Relaxed structures from a DFT study of gaseous AlCl(OSiH3); name: chloro(siloxo)aluminium

They can include metastable forms and fragments. An ion may have rearranged or come apart. Learned potentials proposed many of the starting structures.

The neutral form of AlCl(OSiH3) (1 Al, 1 Cl, 3 H, 1 O and 1 Si atoms, doublet), relaxed in ωB97X-D3(BJ):
7
pbc="F F F"
Al -2.111 0.141 0.696
Cl -2.304 -0.898 2.519
Si 0.906 0.149 -0.651
O -0.61 0.195 -0.049
H 1.547 1.477 -0.489
H 1.71 -0.87 0.067
H 0.862 -0.196 -2.093

The cation of AlCl(OSiH3) (1 Al, 1 Cl, 3 H, 1 O and 1 Si atoms, charge +1, singlet), relaxed in ωB97X-D3(BJ):
7
pbc="F F F"
Al -1.654 -0.255 1.101
Cl -3.301 -0.506 2.202
Si 1.076 0.165 -0.717
O -0.332 -0.054 0.217
H 1.456 1.576 -0.536
H 2.067 -0.773 -0.166
H 0.687 -0.154 -2.101

The anion of AlCl(OSiH3) (1 Al, 1 Cl, 3 H, 1 O and 1 Si atoms, charge -1, singlet), relaxed in ωB97X-D3(BJ):
7
pbc="F F F"
Al -2.201 0.476 0.771
Cl -1.432 -1.557 1.577
Si 0.699 0.205 -0.449
O -0.733 0.883 -0.153
H 1.5 1.097 -1.353
H 1.546 0.005 0.763
H 0.621 -1.108 -1.155
